Relaxed surfaces of Hf3Ti3N3C2 (P21/m)

Miller indices refer to the conventional cell with roughly a = 5.5 Å, b = 9.4 Å, c = 5.4 Å, beta = 109.6°. A slab's termination, or an adsorbate's site, needn't be the most stable one. Unless it was free, the lattice is the bulk crystal's, which may come from another functional.

A (10-1) slab (12 C, 18 Hf, 18 N and 18 Ti atoms), relaxed in r2SCAN:
66
Lattice="6.256 0 0 0 9.4109 0 0 0 26.4152" pbc="T T F"
C 2.391 0.78 7.595
N 5.416 0.75 7.633
C 2.391 3.926 7.595
N 5.416 3.955 7.633
N 2.423 7.058 7.644
Ti 3.895 2.353 7.748
Hf 0.826 5.445 7.675
Hf 0.826 8.672 7.675
Hf 0.717 2.353 7.768
Ti 3.869 5.328 7.821
Ti 3.869 8.789 7.821
N 3.951 5.473 9.833
Hf 2.366 7.058 9.821
N 3.951 8.643 9.833
Ti 5.508 0.704 9.892
Hf 2.305 0.759 9.926
N 0.694 2.353 9.893
Hf 2.305 3.946 9.926
Ti 5.508 4.001 9.892
C 0.738 5.485 9.882
C 0.738 8.632 9.882
Ti 5.531 7.058 10.027
Ti 0.718 2.353 11.94
C 5.5 0.786 12.064
C 5.5 3.92 12.064
Ti 0.729 5.376 12.1
Hf 3.927 5.442 12.067
N 5.538 7.058 12.078
Ti 0.729 8.74 12.1
Hf 3.927 8.674 12.067
N 2.274 0.782 12.161
Hf 3.866 2.353 12.207
N 2.274 3.923 12.161
Hf 5.496 7.058 14.208
Ti 2.378 0.671 14.315
Hf 5.436 0.737 14.348
N 3.825 2.353 14.338
Ti 2.378 4.035 14.315
Hf 5.436 3.969 14.348
N 0.833 5.488 14.254
N 0.833 8.629 14.254
C 3.863 5.491 14.351
C 3.863 8.625 14.351
Ti 2.389 7.058 14.475
Ti 3.832 2.353 16.388
C 2.369 0.779 16.533
C 2.369 3.926 16.533
Ti 3.855 5.41 16.523
Hf 0.802 5.465 16.489
N 2.413 7.058 16.522
Hf 0.802 8.652 16.489
Ti 3.855 8.707 16.523
N 5.412 0.767 16.582
Hf 0.741 2.353 16.594
N 5.412 3.938 16.582
Ti 5.494 0.622 18.594
Ti 5.494 4.083 18.594
Hf 2.39 7.058 18.647
Hf 2.281 0.739 18.741
Hf 2.281 3.966 18.741
Ti 5.468 7.058 18.667
N 0.684 2.353 18.771
C 0.716 5.485 18.82
N 3.947 5.456 18.782
C 0.716 8.631 18.82
N 3.947 8.66 18.782

A (10-1) slab (12 C, 18 Hf, 18 N and 18 Ti atoms), relaxed in r2SCAN:
66
Lattice="6.256 0 0 0 9.4109 0 0 0 26.2992" pbc="T T F"
N 3.958 5.431 7.513
N 3.958 8.685 7.513
N 0.719 2.353 7.585
C 0.748 5.494 7.585
Hf 2.402 7.058 7.565
C 0.748 8.622 7.585
Hf 2.278 0.727 7.681
Ti 5.54 0.661 7.714
Hf 2.278 3.979 7.681
Ti 5.54 4.044 7.714
Ti 5.52 7.058 7.795
Ti 0.733 2.353 9.71
N 2.285 0.773 9.82
C 5.509 0.771 9.791
N 2.285 3.933 9.82
C 5.509 3.934 9.791
Hf 3.921 5.477 9.808
N 5.563 7.058 9.819
Hf 3.921 8.639 9.808
Hf 3.885 2.353 9.906
Ti 0.741 5.393 9.858
Ti 0.741 8.723 9.858
Ti 2.377 0.666 12.023
Ti 2.377 4.039 12.023
N 0.832 5.489 11.997
Hf 5.498 7.058 11.954
N 0.832 8.628 11.997
Hf 5.438 0.738 12.061
N 3.829 2.353 12.056
Hf 5.438 3.968 12.061
C 3.863 5.49 12.085
C 3.863 8.627 12.085
Ti 2.39 7.058 12.218
Ti 3.837 2.353 14.081
C 2.365 0.784 14.214
C 2.365 3.921 14.214
Hf 0.789 5.443 14.238
N 2.399 7.058 14.243
Hf 0.789 8.673 14.238
N 5.396 0.783 14.302
Hf 0.73 2.353 14.345
N 5.396 3.922 14.302
Ti 3.85 5.372 14.276
Ti 3.85 8.745 14.276
Ti 5.487 0.687 16.441
Ti 5.487 4.018 16.441
Hf 2.343 7.058 16.393
Hf 2.307 0.772 16.492
N 0.665 2.353 16.481
Hf 2.307 3.934 16.492
C 0.719 5.477 16.509
N 3.943 5.478 16.479
C 0.719 8.639 16.509
N 3.943 8.638 16.479
Ti 5.495 7.058 16.589
Ti 0.708 2.353 18.504
Ti 0.688 5.366 18.585
Hf 3.95 5.432 18.619
Ti 0.688 8.75 18.585
Hf 3.95 8.684 18.619
C 5.48 0.789 18.714
Hf 3.826 2.353 18.734
C 5.48 3.917 18.714
N 5.509 7.058 18.714
N 2.27 0.725 18.786
N 2.27 3.98 18.786

A (131) slab (20 C, 30 Hf, 30 N and 30 Ti atoms), relaxed in r2SCAN:
110
Lattice="8.8778 0 0 4.424 13.2901 0 0 0 24.0939" pbc="T T F"
C 1.078 1.17 7.524
C 3.352 7.745 7.546
N 7.711 7.836 7.519
N 12.167 12.232 7.548
Hf 3.381 1.032 7.642
N 5.599 1.089 7.593
N 10.026 5.51 7.564
C 5.488 5.562 7.564
Hf 9.965 7.728 7.605
N 9.955 9.993 7.593
C 7.794 12.145 7.585
Hf 5.496 12.278 7.642
Ti 7.77 1.065 7.738
Hf 5.698 3.272 7.726
N 7.791 3.282 7.678
Hf 7.799 5.591 7.678
Ti 5.535 7.651 7.715
Hf 12.086 9.979 7.652
Ti 9.779 3.298 7.78
Ti 3.273 5.712 7.766
Ti 7.945 9.99 7.767
Ti 10.017 12.272 7.769
Ti 7.755 12.175 9.728
N 3.36 1.072 9.833
N 5.601 3.304 9.842
C 9.944 3.369 9.819
Ti 9.989 5.484 9.819
N 3.274 5.6 9.779
Hf 5.52 5.558 9.801
Ti 3.456 7.795 9.827
N 5.53 7.815 9.773
Hf 7.705 7.782 9.837
C 3.356 9.955 9.828
N 7.734 10.03 9.802
N 5.6 12.146 9.808
C 9.946 12.23 9.821
Hf 12.228 12.179 9.842
Hf 1.195 1.095 9.867
Ti 5.422 1.083 9.903
Hf 3.352 3.343 9.87
Ti 7.754 3.471 9.92
C 7.8 5.537 9.857
Ti 5.552 10.036 9.931
Hf 9.964 10.041 9.876
Ti 3.322 9.951 11.904
C 5.525 1.173 12.022
Ti 5.568 3.258 12.002
Hf 9.968 3.344 12
N 7.726 3.392 12.011
Hf 3.249 5.587 12.017
Ti 7.918 5.607 12.014
N 9.972 5.623 11.994
N 3.275 7.829 11.993
C 5.514 10.024 12.007
Hf 7.796 9.96 12.041
N 1.172 1.102 12.083
Hf 7.807 1.149 12.094
Ti 3.329 1.235 12.092
C 3.372 3.32 12.072
Hf 5.525 7.824 12.053
C 7.807 7.759 12.087
N 10.047 9.954 12.101
Ti 5.404 12.176 12.08
Hf 10.073 12.197 12.077
N 12.227 12.161 12.1
Ti 9.999 7.833 12.19
Ti 1.144 1.023 14.174
Hf 5.545 1.15 14.224
Ti 3.475 3.41 14.191
Hf 7.703 3.398 14.227
Hf 3.357 7.743 14.218
Ti 7.769 7.747 14.163
C 5.521 12.247 14.237
C 7.831 1.124 14.274
N 3.296 1.19 14.252
N 5.537 3.421 14.261
C 3.375 5.554 14.273
N 7.722 5.637 14.286
Hf 9.971 5.604 14.252
N 5.588 7.754 14.292
C 9.966 7.829 14.266
Hf 5.617 10.001 14.257
N 7.792 9.968 14.321
Ti 9.865 9.989 14.267
Hf 7.801 12.225 14.293
N 10.047 12.184 14.315
Ti 12.21 12.3 14.275
Ti 5.567 5.608 14.366
Ti 7.997 1.196 16.314
Ti 3.304 5.512 16.325
Ti 5.376 7.793 16.327
Ti 10.048 12.072 16.328
N 1.107 1.212 16.416
Hf 3.199 1.221 16.368
Ti 10.005 3.428 16.355
Hf 10.114 7.805 16.442
Ti 7.787 10.133 16.379
Hf 5.523 12.192 16.416
N 3.299 3.405 16.501
Hf 5.517 3.461 16.452
Hf 7.825 5.506 16.452
C 5.528 5.638 16.509
N 10.032 5.552 16.546
N 3.367 7.79 16.5
C 9.97 10.038 16.548
Hf 3.357 10.056 16.489
C 7.834 12.222 16.53
N 12.174 12.274 16.529
C 7.82 3.324 16.569
N 5.61 9.947 16.574
